Relaxed surfaces of Hg2Tl7 (P-3m1)

Miller indices refer to the conventional cell with roughly a = 5.6 Å, c = 10.1 Å. A slab's termination, or an adsorbate's site, needn't be the most stable one. Unless it was free, the lattice is the bulk crystal's, which may come from another functional.

A (20-25) slab (14 Hg and 49 Tl atoms), relaxed in r2SCAN+rVV10:
63
Lattice="5.4447 0 0 2.7224 30.7953 0 0 0 25.0883" pbc="T T F"
Hg 2.725 0.029 7.655
Tl 5.451 1.929 7.769
Tl 2.718 4.356 7.948
Tl 2.725 25.299 8.028
Tl 5.45 27.319 8.054
Tl 5.446 19.674 8.308
Tl 2.724 29.264 8.372
Tl 2.73 21.738 8.478
Hg 2.721 13.58 8.824
Tl 5.444 15.826 8.816
Hg 5.449 23.813 8.763
Tl 2.721 18.125 9.021
Tl 2.721 9.972 9.325
Tl 5.441 7.92 9.378
Tl 5.441 12.113 9.645
Tl 5.44 4.416 9.995
Tl 2.725 2.054 10.135
Hg 2.716 6.527 10.173
Hg 2.73 27.083 10.63
Tl 5.446 29.269 10.745
Tl 5.446 0.687 10.937
Tl 5.453 21.59 11.013
Tl 2.728 23.64 11.124
Tl 2.724 15.73 11.163
Tl 5.442 17.995 11.346
Tl 5.453 25.73 11.332
Hg 2.729 20.063 11.49
Hg 5.444 9.876 11.88
Tl 2.722 12.068 11.916
Tl 5.447 14.441 12.038
Tl 2.721 4.268 12.481
Tl 5.445 6.373 12.544
Tl 2.724 8.477 12.607
Tl 2.72 29.1 13.05
Tl 2.723 0.678 13.172
Hg 5.445 2.869 13.208
Hg 5.438 23.478 13.598
Tl 2.725 25.546 13.742
Tl 2.714 17.812 13.757
Tl 5.443 27.812 13.926
Tl 5.44 19.902 13.964
Tl 2.714 21.951 14.075
Tl 5.443 12.059 14.151
Tl 2.721 14.272 14.344
Hg 5.437 16.458 14.459
Hg 2.728 6.219 14.916
Tl 2.72 10.691 14.953
Tl 5.449 8.33 15.094
Tl 5.448 0.632 15.443
Tl 5.448 4.825 15.711
Tl 2.724 2.774 15.763
Tl 5.446 25.416 16.068
Hg 2.718 19.728 16.325
Tl 2.723 27.716 16.273
Hg 5.446 29.962 16.264
Tl 5.437 21.803 16.611
Tl 5.443 14.278 16.717
Tl 2.721 23.867 16.78
Tl 2.717 16.222 17.034
Tl 2.727 8.39 17.14
Tl 5.442 18.243 17.06
Tl 5.438 10.817 17.319
Hg 2.72 12.717 17.433

A (20-25) slab (22 Hg and 77 Tl atoms), relaxed in r2SCAN+rVV10:
99
Lattice="5.4447 0 0 2.7224 30.7953 0 0 0 31.1554" pbc="T T F"
Tl 5.442 1.877 7.506
Hg 5.436 30.684 7.458
Tl 2.717 25.016 7.904
Tl 2.716 4.454 8.002
Tl 5.439 27.069 8.051
Tl 5.442 19.616 8.319
Tl 2.712 29.29 8.315
Tl 2.716 21.614 8.462
Hg 2.728 13.694 8.842
Tl 5.45 15.805 8.799
Hg 5.44 23.768 8.958
Tl 2.72 18.148 9.159
Tl 5.452 7.866 9.329
Tl 2.736 9.973 9.275
Tl 5.452 12.275 9.642
Tl 2.718 1.903 9.882
Tl 5.442 4.262 9.922
Hg 2.731 6.593 10.237
Hg 2.722 26.983 10.38
Tl 5.44 29.233 10.629
Tl 5.44 0.729 10.837
Tl 5.442 21.482 11.047
Tl 2.727 15.74 11.238
Tl 2.72 23.63 11.155
Tl 5.444 25.872 11.449
Tl 5.445 17.957 11.466
Hg 2.721 20.132 11.624
Hg 5.455 9.925 11.706
Tl 2.728 12.115 11.912
Tl 2.725 4.115 12.242
Tl 5.45 14.504 12.157
Tl 5.453 6.29 12.479
Tl 2.733 8.641 12.59
Tl 2.716 29.018 12.78
Tl 2.716 0.608 13.125
Hg 5.446 2.832 13.235
Hg 5.443 23.454 13.464
Tl 2.721 17.847 13.775
Tl 2.72 25.604 13.767
Tl 5.45 12.011 14.083
Tl 5.437 28.076 14.082
Tl 5.446 19.913 14.172
Tl 2.721 22.088 14.28
Tl 2.728 14.273 14.481
Hg 2.731 6.208 14.63
Hg 5.445 16.503 14.701
Tl 5.456 8.491 14.905
Tl 2.728 10.833 15.209
Tl 5.438 0.541 15.448
Tl 2.722 2.763 15.578
Tl 5.452 4.985 15.708
Tl 5.439 25.488 15.946
Tl 2.711 27.831 16.251
Hg 2.722 19.819 16.454
Hg 5.436 30.113 16.525
Tl 5.439 22.048 16.674
Tl 5.446 14.233 16.876
Tl 2.721 16.409 16.983
Tl 2.73 8.245 17.074
Tl 2.717 24.31 17.072
Tl 5.447 10.717 17.388
Tl 5.446 18.474 17.381
Hg 2.724 12.867 17.691
Hg 5.443 2.695 17.921
Tl 2.729 4.918 18.03
Tl 5.451 7.303 18.375
Tl 5.434 27.68 18.566
Tl 2.714 30.031 18.676
Tl 2.72 1.411 18.914
Tl 2.717 21.817 18.999
Tl 5.439 24.206 19.243
Hg 2.712 26.396 19.45
Hg 5.446 16.189 19.532
Tl 2.723 10.449 19.707
Tl 2.722 18.365 19.689
Tl 5.44 20.581 19.917
Tl 5.447 12.691 20
Tl 2.725 14.839 20.109
Tl 5.449 4.797 20.318
Tl 2.727 7.088 20.527
Hg 5.445 9.339 20.775
Hg 5.436 29.728 20.918
Tl 5.447 1.264 21.233
Tl 2.726 3.623 21.274
Tl 2.715 24.046 21.513
Tl 2.715 28.456 21.826
Tl 5.431 26.349 21.88
Tl 5.447 18.174 21.996
Hg 2.727 12.554 22.197
Hg 5.439 22.627 22.313
Tl 2.717 20.516 22.357
Tl 5.451 14.707 22.693
Tl 5.455 7.031 22.84
Tl 2.725 16.705 22.836
Tl 2.728 9.253 23.105
Tl 2.729 1.072 23.153
Tl 5.45 11.306 23.252
Tl 5.447 3.649 23.649
Hg 2.731 5.637 23.697

A (22-41) slab (18 Hg and 63 Tl atoms), relaxed in r2SCAN+rVV10 with the first 29 atoms held:
81
Lattice="9.4305 0 0 4.7153 19.9981 0 0 0 26.5308" pbc="T T F"
Hg 6.287 17.297 11.246
Tl 12.574 17.255 11.24
Tl 9.431 18.886 11.464
Tl 1.572 0.52 11.688
Hg 7.859 0.478 11.682
Tl 4.715 2.142 11.911
Tl 7.859 3.623 12.115
Tl 1.572 3.967 12.162
Tl 4.715 5.448 12.365
Tl 7.859 7.07 12.588
Hg 11.002 7.112 12.594
Tl 4.715 8.702 12.812
Hg 7.859 10.292 13.031
Tl 11.002 10.334 13.037
Tl 4.715 11.956 13.26
Tl 7.859 13.437 13.463
Tl 11.002 13.781 13.51
Tl 4.715 15.262 13.714
Tl 7.859 16.884 13.937
Hg 11.002 16.926 13.943
Tl 4.715 18.516 14.161
Hg 3.144 0.107 14.379
Tl 6.287 0.149 14.385
Tl 9.431 1.771 14.608
Tl 3.144 3.252 14.812
Tl 6.287 3.597 14.859
Tl 9.431 5.078 15.062
Tl 3.144 6.7 15.285
Hg 6.287 6.742 15.291
Hg 10.908 8.343 7.569
Tl 11.034 11.536 7.701
Tl 4.833 9.39 7.771
Hg 7.861 11.136 7.857
Tl 4.754 12.792 8.024
Tl 7.889 14.401 8.114
Tl 11.125 14.88 8.12
Tl 4.827 16.115 8.362
Hg 11.017 17.948 8.524
Tl 7.854 17.79 8.559
Tl 4.615 19.328 8.837
Hg 3.034 0.918 8.944
Tl 6.197 1.083 9.04
Tl 9.419 2.578 9.262
Tl 3.118 4.017 9.365
Tl 6.319 4.469 9.444
Tl 9.483 5.863 9.593
Hg 6.466 7.562 9.748
Tl 3.291 7.294 9.979
Tl 9.298 9.136 10.224
Hg 3.046 10.625 10.321
Tl 6.196 10.822 10.531
Tl 9.442 12.425 10.62
Tl 12.532 13.855 10.8
Tl 6.259 14.158 10.871
Tl 9.421 15.684 11.035
Tl 9.398 8.296 15.434
Hg 3.113 9.863 15.735
Tl 6.258 10.025 15.667
Tl 9.449 11.504 15.907
Tl 3.31 13.049 16.001
Tl 6.495 13.411 16.232
Tl 9.617 14.848 16.227
Hg 6.108 16.629 16.55
Tl 12.429 16.659 16.732
Tl 9.307 18.146 16.936
Tl 6.2 19.749 17.087
Hg 12.457 19.72 17.139
Tl 4.671 1.386 17.281
Tl 7.819 2.785 17.527
Tl 1.577 3.136 17.597
Tl 4.706 4.657 17.708
Tl 7.895 6.126 17.952
Hg 1.638 6.25 17.986
Tl 4.781 7.901 18.161
Hg 7.813 9.24 18.312
Tl 10.983 9.359 18.412
Tl 4.573 11.128 18.557
Tl 10.905 12.824 18.618
Tl 4.627 14.541 18.714
Tl 7.944 15.605 18.819
Tl 7.677 12.219 18.983

A (10-15) slab (18 Hg and 63 Tl atoms), relaxed in r2SCAN+rVV10:
81
Lattice="5.4447 0 0 2.7224 25.5728 0 0 0 30.8459" pbc="T T F"
Tl 5.415 22.654 7.519
Tl 5.435 19.203 7.714
Tl 2.687 0.576 7.794
Tl 5.419 12.371 8.277
Hg 5.425 15.976 8.34
Hg 5.408 9.208 8.361
Tl 2.686 24.572 8.58
Tl 5.412 2.583 8.683
Tl 2.704 14.558 9.071
Tl 2.71 17.953 9.123
Tl 2.706 21.355 9.131
Tl 5.402 6.092 9.245
Hg 2.68 4.64 9.58
Tl 2.687 8.309 9.767
Hg 2.707 11.589 10.037
Tl 5.409 23.946 10.564
Tl 5.428 20.692 10.662
Tl 2.692 1.793 10.838
Tl 5.437 14.005 11.234
Tl 5.438 17.538 11.171
Tl 5.431 10.527 11.314
Hg 5.416 0.405 11.437
Tl 5.413 3.789 11.858
Hg 5.42 7.462 12.041
Tl 2.714 16.072 12.164
Tl 2.708 19.51 12.295
Tl 2.7 5.942 12.545
Tl 2.7 22.979 12.478
Tl 2.712 9.414 12.998
Tl 2.717 12.931 13.015
Hg 5.428 21.668 13.55
Tl 5.424 25.015 13.593
Hg 2.706 2.94 13.695
Tl 5.446 15.241 14.224
Tl 5.445 11.816 14.292
Tl 5.438 18.643 14.363
Tl 5.432 1.572 14.568
Tl 5.441 5.156 14.79
Tl 5.444 8.667 15.024
Hg 2.722 17.266 15.221
Tl 2.722 20.716 15.423
Hg 2.722 24.165 15.625
Tl 2.723 7.192 15.822
Tl 2.726 10.702 16.056
Tl 2.735 14.286 16.278
Tl 5.451 22.789 16.483
Tl 2.721 0.618 16.622
Tl 2.722 4.043 16.554
Hg 5.461 12.918 17.151
Tl 5.466 16.417 17.253
Hg 5.462 19.764 17.296
Tl 5.45 2.928 17.831
Tl 5.455 6.444 17.848
Tl 5.467 9.917 18.301
Tl 2.745 18.453 18.368
Tl 2.736 21.921 18.551
Tl 2.73 25.359 18.682
Hg 2.747 8.397 18.805
Tl 2.755 12.069 18.988
Hg 2.751 15.454 19.409
Tl 2.736 5.332 19.532
Tl 2.731 1.853 19.611
Tl 5.452 23.894 19.674
Tl 5.475 14.066 20.008
Tl 5.461 20.739 20.184
Tl 5.48 17.486 20.281
Hg 5.46 4.269 20.809
Tl 5.48 7.55 21.079
Hg 5.487 11.219 21.266
Tl 2.765 9.767 21.601
Tl 2.739 20.076 21.714
Tl 2.734 23.479 21.723
Tl 5.463 1.301 21.774
Tl 2.755 13.276 22.163
Tl 2.759 16.859 22.266
Hg 2.759 6.651 22.485
Hg 5.464 25.456 22.506
Tl 2.748 3.488 22.569
Tl 5.48 15.283 23.052
Tl 5.454 22.228 23.132
Tl 5.474 18.778 23.327

A (01-14) slab (10 Hg and 35 Tl atoms), relaxed in r2SCAN+rVV10 with the first 17 atoms held:
45
Lattice="5.4447 0 0 0 21.3041 0 0 0 25.3694" pbc="T T F"
Tl 0 16.137 10.281
Hg 2.722 10.487 10.899
Tl 2.722 14.051 10.873
Tl 0 4.8 11.585
Tl 0 8.349 11.588
Tl 0 11.898 11.592
Tl 2.722 2.647 12.304
Hg 2.722 6.211 12.278
Tl 2.722 20.312 12.473
Tl 0 0.561 12.896
Hg 0 14.661 13.091
Tl 0 18.225 13.066
Tl 2.722 8.975 13.777
Tl 2.722 12.524 13.781
Tl 2.722 16.072 13.784
Tl 0 6.822 14.496
Hg 0 10.386 14.471
Tl 0 0.009 7.467
Tl 0 17.689 7.456
Tl 2.722 15.452 7.897
Hg 2.722 19.213 8.004
Tl 2.722 11.76 8.103
Tl 0 9.758 8.649
Tl 0 13.401 8.618
Hg 0 6.185 8.731
Tl 2.722 4.099 9.201
Tl 2.722 7.671 9.487
Tl 2.722 0.642 9.57
Hg 0 2.119 10.015
Tl 0 19.737 10.258
Tl 2.722 17.622 10.752
Tl 0 3.285 14.523
Tl 2.722 4.799 15.02
Tl 2.722 1.005 15.289
Hg 2.722 18.828 15.319
Tl 0 13.215 15.882
Tl 0 20.29 15.905
Tl 0 16.77 16.125
Tl 2.722 11.143 16.721
Hg 2.722 14.695 16.652
Tl 2.722 7.512 16.778
Hg 0 1.825 17.243
Tl 0 9.167 17.28
Tl 0 5.498 17.447
Tl 2.722 3.302 17.845

A (10-16) slab (14 Hg and 49 Tl atoms), relaxed in r2SCAN+rVV10:
63
Lattice="5.4447 0 0 0 29.9756 0 0 0 24.7957" pbc="T T F"
Hg 0 17.744 7.657
Tl 0 1.298 7.774
Tl 0 27.797 7.764
Tl 0 8.062 7.861
Tl 0 20.895 7.9
Tl 0 11.342 7.992
Tl 0 4.756 8.122
Tl 0 14.662 8.246
Hg 0 24.437 8.152
Tl 2.722 22.992 8.72
Tl 2.722 3.169 8.885
Hg 2.722 13.337 9.048
Tl 2.722 26.361 8.963
Tl 2.722 6.669 9.133
Tl 2.722 29.796 9.16
Tl 2.722 16.845 9.276
Tl 2.722 10.215 9.836
Hg 2.722 20.101 9.842
Hg 0 8.933 10.735
Tl 0 18.797 10.746
Tl 0 29.105 10.746
Tl 0 2.39 10.784
Tl 0 22.265 10.898
Tl 0 12.296 11.029
Tl 0 25.838 10.978
Tl 0 5.822 11.13
Hg 0 15.698 11.103
Hg 2.722 4.266 11.892
Tl 2.722 24.252 11.872
Tl 2.722 14.308 12.163
Tl 2.722 27.711 12.185
Tl 2.722 7.724 12.398
Tl 2.722 1.14 12.633
Tl 2.722 17.713 12.611
Hg 2.722 11.182 12.903
Tl 2.722 21.172 12.923
Tl 0 9.626 13.665
Hg 0 29.725 13.693
Tl 0 3.151 13.767
Tl 0 19.586 13.818
Tl 0 23.159 13.898
Tl 0 13.057 14.012
Tl 0 16.319 14.05
Tl 0 26.626 14.049
Hg 0 6.515 14.061
Tl 2.722 5.233 14.96
Hg 2.722 25.322 14.954
Tl 2.722 28.578 15.52
Tl 2.722 15.628 15.635
Hg 2.722 2.111 15.747
Tl 2.722 8.778 15.662
Tl 2.722 19.062 15.833
Tl 2.722 12.278 15.911
Tl 2.722 22.431 16.076
Tl 0 0.786 16.549
Hg 0 20.987 16.643
Tl 0 10.692 16.674
Tl 0 4.106 16.803
Tl 0 7.386 16.935
Tl 0 24.529 16.896
Tl 0 14.15 17.021
Tl 0 17.626 17.031
Hg 0 27.68 17.138

A (10-16) slab (22 Hg and 77 Tl atoms), relaxed in r2SCAN+rVV10:
99
Lattice="5.4447 0 0 0 29.9756 0 0 0 31.0286" pbc="T T F"
Tl 0 1.157 7.695
Tl 0 27.678 7.724
Tl 0 7.93 7.828
Tl 0 11.28 7.753
Hg 0 17.712 7.764
Tl 0 20.843 7.829
Tl 0 4.59 8.056
Hg 0 24.432 8.217
Tl 0 14.573 8.317
Tl 2.722 2.998 8.898
Tl 2.722 22.941 8.854
Tl 2.722 6.47 8.983
Hg 2.722 13.136 8.951
Tl 2.722 16.711 9.128
Tl 2.722 26.348 9.063
Tl 2.722 29.724 9.195
Tl 2.722 10.023 9.519
Hg 2.722 19.92 9.504
Hg 0 8.958 10.68
Tl 0 2.4 10.825
Tl 0 18.905 10.822
Tl 0 29.094 10.758
Tl 0 12.175 10.944
Tl 0 22.304 10.914
Tl 0 5.844 11.13
Tl 0 25.892 11.1
Hg 0 15.76 11.19
Hg 2.722 4.363 11.815
Tl 2.722 14.32 11.949
Tl 2.722 24.373 11.993
Tl 2.722 7.78 12.241
Tl 2.722 27.797 12.321
Tl 2.722 17.736 12.414
Hg 2.722 11.199 12.636
Tl 2.722 21.197 12.642
Tl 2.722 1.285 12.674
Tl 0 9.822 13.652
Hg 0 29.911 13.704
Tl 0 3.256 13.916
Tl 0 13.333 13.95
Tl 0 20.023 13.903
Tl 0 23.418 13.971
Hg 0 6.658 14.156
Tl 0 16.764 14.214
Tl 0 26.821 14.318
Tl 2.722 5.276 14.962
Hg 2.722 25.352 15.111
Tl 2.722 15.417 15.313
Tl 2.722 8.745 15.454
Tl 2.722 28.799 15.514
Tl 2.722 18.877 15.574
Tl 2.722 12.205 15.716
Hg 2.722 2.27 15.917
Tl 2.722 22.346 16.067
Tl 0 0.802 16.711
Tl 0 10.858 16.815
Hg 0 20.965 16.873
Tl 0 4.204 17.058
Tl 0 7.599 17.125
Tl 0 14.29 17.079
Tl 0 24.366 17.113
Hg 0 27.687 17.325
Tl 0 17.8 17.377
Tl 2.722 6.425 18.387
Hg 2.722 16.423 18.392
Tl 2.722 26.337 18.354
Tl 2.722 9.886 18.614
Tl 2.722 29.801 18.708
Tl 2.722 19.842 18.788
Tl 2.722 3.249 19.035
Tl 2.722 13.302 19.079
Hg 2.722 23.259 19.214
Hg 0 11.862 19.838
Tl 0 1.73 19.929
Tl 0 21.778 19.898
Tl 0 5.318 20.115
Tl 0 15.447 20.085
Tl 0 8.718 20.207
Tl 0 25.223 20.204
Hg 0 18.664 20.349
Tl 0 28.504 20.271
Hg 2.722 7.702 21.525
Tl 2.722 17.599 21.509
Tl 2.722 27.874 21.834
Tl 2.722 10.911 21.9
Tl 2.722 1.274 21.966
Tl 2.722 21.152 22.046
Hg 2.722 14.486 22.078
Tl 2.722 24.624 22.131
Tl 2.722 4.681 22.174
Tl 0 13.049 22.711
Hg 0 3.19 22.812
Tl 0 23.032 22.973
Tl 0 6.779 23.2
Tl 0 19.692 23.2
Hg 0 9.91 23.265
Tl 0 16.342 23.275
Tl 0 26.465 23.334
Tl 0 29.92 23.304

A (21-33) slab (14 Hg and 49 Tl atoms), relaxed in r2SCAN+rVV10 with the first 21 atoms held:
63
Lattice="11.3037 0 0 -1.3113 14.3455 0 0 0 24.498" pbc="T T F"
Tl 0.256 1.057 10.672
Tl 7.37 5.84 10.681
Tl 3.18 10.623 10.689
Tl 8.813 9.072 10.94
Tl 1.87 4.304 11.025
Hg 4.652 13.857 10.964
Tl 0.254 12.422 11.905
Hg 8.776 2.869 11.966
Tl 4.615 7.655 11.989
Tl 10.248 6.103 12.241
Tl 6.058 10.886 12.249
Tl 3.18 1.324 12.257
Hg 4.652 4.558 12.532
Tl 7.502 14.118 12.509
Tl 0.559 9.35 12.593
Tl 0.254 3.123 13.473
Hg 7.465 7.915 13.534
Tl 3.304 12.701 13.558
Tl 6.058 1.587 13.817
Tl 1.869 6.37 13.826
Tl 8.937 11.149 13.809
Hg 0.267 1.94 7.476
Tl 7.405 6.833 7.54
Tl 3.076 11.615 7.488
Tl 5.731 0.612 7.778
Hg 7.272 3.635 7.848
Tl 1.401 5.42 7.779
Tl 8.509 10.121 7.776
Tl 3.371 8.373 7.944
Tl -0.993 13.089 8.028
Tl 3.107 2.456 8.676
Hg 10.219 7.16 8.819
Tl 8.77 0.753 8.93
Tl 0.355 10.081 8.931
Tl 6.01 12.019 8.863
Tl 4.566 5.436 9.02
Tl 10.043 4.049 9.365
Hg 5.955 8.92 9.467
Tl 1.83 13.711 9.521
Tl 1.697 7.382 10.502
Hg 8.761 12.157 10.525
Tl 5.996 2.591 10.589
Tl 7.432 4.836 13.909
Tl 0.428 0.045 13.996
Hg 3.356 9.615 13.973
Tl 10.287 8.061 14.977
Hg 6.162 12.852 15.031
Tl 3.386 3.378 15.133
Tl 8.862 1.991 15.478
Tl 4.659 6.674 15.568
Tl 6.107 9.753 15.635
Tl 0.458 11.691 15.567
Hg 3.209 0.267 15.679
Tl 10.322 4.971 15.822
Tl 1.807 8.683 16.47
Tl 8.746 13.4 16.554
Tl 0.724 2.006 16.719
Hg 6.156 3.792 16.65
Tl 7.697 6.815 16.72
Tl 3.608 11.651 16.722
Tl 6.023 0.594 16.958
Hg 1.858 5.487 17.022
Tl 9.041 10.157 17.01

A (22-41) slab (18 Hg and 63 Tl atoms), relaxed in r2SCAN+rVV10 with the first 29 atoms held:
81
Lattice="9.4305 0 0 4.7153 19.9981 0 0 0 26.4892" pbc="T T F"
Tl 12.574 13.807 11.198
Tl 6.287 14.152 11.246
Tl 9.431 15.632 11.449
Hg 6.287 17.297 11.678
Tl 12.574 17.255 11.672
Tl 9.431 18.886 11.896
Tl 1.572 0.52 12.12
Hg 7.859 0.478 12.115
Tl 4.715 2.142 12.343
Tl 7.859 3.623 12.547
Tl 1.572 3.967 12.594
Tl 4.715 5.448 12.797
Tl 7.859 7.07 13.02
Hg 11.002 7.112 13.026
Tl 4.715 8.702 13.245
Hg 7.859 10.292 13.463
Tl 11.002 10.334 13.469
Tl 4.715 11.956 13.692
Tl 7.859 13.437 13.895
Tl 11.002 13.781 13.943
Tl 4.715 15.262 14.146
Tl 7.859 16.884 14.369
Hg 11.002 16.926 14.375
Tl 4.715 18.516 14.593
Hg 3.144 0.107 14.812
Tl 6.287 0.149 14.817
Tl 9.431 1.771 15.04
Tl 3.144 3.252 15.244
Tl 6.287 3.597 15.291
Tl 1.43 5.295 7.667
Hg 11.068 8.377 7.717
Tl 4.807 6.234 7.819
Tl 7.882 8.136 7.889
Tl 4.63 9.571 8.001
Hg 7.778 11.279 8.132
Tl 10.979 11.468 8.157
Tl 4.792 12.831 8.356
Tl 7.88 14.406 8.453
Tl 11.093 14.79 8.545
Tl 4.811 16.101 8.794
Tl 7.914 17.77 8.981
Hg 11.067 17.868 8.954
Tl 4.661 19.333 9.242
Hg 3.058 0.884 9.371
Tl 6.239 0.975 9.444
Tl 9.529 2.596 9.586
Tl 6.514 4.261 9.734
Tl 3.32 3.937 9.901
Tl 9.276 5.928 10.327
Tl 3.048 7.409 10.415
Hg 6.188 7.571 10.445
Tl 9.468 9.204 10.663
Hg 3.124 10.66 10.773
Tl 6.267 10.768 10.861
Tl 9.409 12.442 11.009
Tl 9.452 4.962 15.48
Tl 3.163 6.636 15.628
Hg 6.307 6.744 15.716
Tl 9.393 8.199 15.827
Hg 3.242 9.833 16.044
Tl 6.383 9.995 16.075
Tl 9.585 11.475 16.162
Tl 6.111 13.467 16.588
Tl 12.347 13.143 16.755
Tl 9.332 14.808 16.903
Tl 12.622 16.428 17.045
Hg 6.372 16.52 17.119
Tl 9.485 18.069 17.248
Hg 12.509 19.534 17.535
Tl 6.232 19.632 17.508
Tl 4.62 1.303 17.695
Tl 7.768 2.614 17.944
Tl 1.55 2.997 18.037
Tl 4.638 4.573 18.134
Tl 7.882 5.936 18.332
Hg 1.652 6.125 18.357
Tl 4.801 7.833 18.488
Tl 10.979 9.268 18.601
Tl 4.624 11.17 18.671
Hg 7.793 9.027 18.772
Tl 8.001 12.109 18.822

A (10-15) slab (24 Hg and 84 Tl atoms), relaxed in r2SCAN+rVV10:
108
Lattice="10.8894 0 0 2.7224 25.5728 0 0 0 25.8824" pbc="T T F"
Tl 5.425 21.167 7.722
Hg 5.409 18.029 7.806
Hg 5.501 24.77 8.137
Tl 2.659 23.339 8.314
Tl 5.438 8.237 8.422
Tl 10.896 8.334 8.447
Tl 5.535 11.58 8.395
Tl 10.909 11.695 8.395
Tl 0.175 1.286 8.579
Tl 5.276 1.3 8.594
Tl 8.304 23.323 8.566
Tl 10.87 4.941 8.736
Tl 5.413 14.929 8.651
Tl 5.463 4.871 8.773
Tl 10.929 15.118 8.846
Hg 8.208 13.409 8.988
Tl 8.161 16.985 9.173
Tl 2.757 17.071 9.339
Hg 8.102 20.239 9.275
Hg 2.725 13.526 9.403
Tl 2.692 3.471 9.537
Hg 2.784 20.46 9.616
Tl 8.198 3.5 9.68
Tl 2.714 6.893 9.683
Tl 8.172 6.969 9.721
Tl 2.76 10.378 10.126
Tl 10.918 18.967 10.056
Tl 8.152 0.366 10.307
Tl 8.177 10.505 10.393
Tl 10.991 22.382 10.354
Tl 5.388 22.607 10.648
Tl 5.403 19.128 10.812
Tl 2.737 0.587 10.975
Hg 5.464 9.233 11.275
Hg 10.908 9.297 11.284
Tl 2.701 24.608 11.315
Tl 5.356 12.573 11.408
Tl 11.032 12.576 11.434
Hg 5.527 16.067 11.493
Tl 8.22 24.654 11.547
Tl 5.441 2.608 11.578
Tl 10.873 2.575 11.573
Tl 5.432 6.111 11.739
Tl 10.889 6.141 11.713
Hg 10.896 16.175 11.713
Tl 8.226 14.47 11.911
Tl 8.12 21.492 12.131
Tl 8.237 18.037 12.279
Tl 2.777 14.798 12.352
Hg 2.712 4.669 12.491
Tl 2.634 18.193 12.464
Hg 8.163 4.68 12.613
Tl 2.756 21.66 12.637
Tl 2.71 8.228 12.904
Tl 8.179 8.14 12.978
Tl 10.856 20.281 13.245
Hg 2.727 11.689 13.269
Hg 8.177 11.7 13.392
Tl 10.978 23.749 13.418
Tl 8.112 1.571 13.531
Tl 5.375 23.905 13.603
Tl 5.491 20.449 13.751
Tl 2.663 1.898 13.971
Tl 5.457 10.257 14.144
Hg 10.883 0.193 14.17
Tl 10.889 10.228 14.169
Tl 5.448 13.761 14.304
Tl 10.906 13.794 14.309
Tl 5.392 17.288 14.335
Hg 5.362 0.302 14.39
Tl 10.747 3.793 14.448
Tl 5.533 3.796 14.474
Hg 5.425 7.136 14.607
Hg 10.871 7.071 14.598
Tl 10.911 17.334 14.567
Tl 8.152 15.781 14.907
Tl 8.209 22.814 15.071
Tl 8.224 19.335 15.234
Tl 2.712 5.864 15.49
Tl 2.621 19.56 15.528
Tl 2.738 16.003 15.575
Tl 8.129 5.991 15.756
Tl 2.694 22.974 15.827
Tl 2.717 9.4 16.162
Tl 8.176 9.476 16.199
Tl 2.692 12.868 16.203
Tl 8.197 12.897 16.345
Hg 10.828 21.482 16.267
Hg 8.164 2.842 16.48
Tl 10.855 24.87 16.544
Hg 5.509 21.702 16.608
Tl 5.451 24.956 16.71
Hg 2.682 2.959 16.895
Tl 10.85 1.25 17.037
Tl 10.909 11.428 17.147
Tl 5.426 11.498 17.11
Tl 5.477 1.44 17.231
Tl 5.614 15.069 17.288
Tl 10.714 15.082 17.304
Tl 5.308 18.618 17.316
Tl 10.883 8.035 17.436
Tl 10.87 4.674 17.488
Tl 5.354 4.789 17.488
Tl 5.451 8.132 17.46
Tl 10.953 18.602 17.568
Hg 8.111 17.172 17.746
Hg 8.203 23.912 18.076
Tl 8.186 20.774 18.161

A (10-10) slab (12 Hg and 42 Tl atoms), relaxed in r2SCAN+rVV10:
54
Lattice="9.9059 0 0 0 10.8894 0 0 0 28.5458" pbc="T T F"
Tl 3.183 0.081 7.37
Tl 6.546 0.048 7.455
Tl 9.833 0.084 7.555
Tl 4.763 2.727 8.678
Tl 4.714 8.239 8.673
Hg 1.561 8.339 8.746
Hg 1.589 2.628 8.818
Tl 8.237 8.134 8.767
Tl 8.177 2.819 8.875
Tl 1.717 5.475 9.989
Tl 5.252 5.451 10.083
Tl 4.969 0.031 10.435
Hg 8.399 5.489 10.355
Hg 8.184 10.888 10.44
Tl 1.616 0.003 10.631
Tl 6.602 8.21 11.822
Tl 9.89 2.74 11.898
Tl 3.289 2.771 11.926
Tl 3.291 8.124 11.874
Tl 9.891 8.157 11.866
Tl 6.586 2.701 11.987
Hg 1.649 5.451 13.216
Tl 4.891 5.425 13.332
Tl 8.338 5.345 13.525
Tl 4.841 0.036 13.554
Tl 8.349 0.096 13.558
Hg 1.656 0.005 13.695
Hg 8.25 8.162 14.851
Tl 1.568 2.822 15.02
Tl 1.557 8.071 14.988
Tl 5.065 8.131 14.992
Tl 5.015 2.742 15.213
Hg 8.257 2.716 15.329
Tl 0.016 5.427 16.648
Tl 6.617 5.396 16.619
Tl 3.32 5.466 16.558
Tl 0.015 0.011 16.68
Tl 6.615 0.043 16.672
Tl 3.304 10.847 16.724
Tl 8.29 8.164 17.915
Tl 4.937 8.136 18.11
Hg 1.721 8.169 18.106
Hg 1.507 2.678 18.191
Tl 4.654 2.716 18.463
Tl 8.189 2.692 18.557
Tl 1.729 5.348 19.671
Hg 8.317 5.54 19.728
Tl 1.669 0.033 19.778
Hg 8.345 10.717 19.799
Tl 5.143 5.44 19.868
Tl 5.192 10.818 19.873
Tl 0.073 8.083 20.991
Tl 3.36 8.119 21.09
Tl 6.723 8.086 21.176
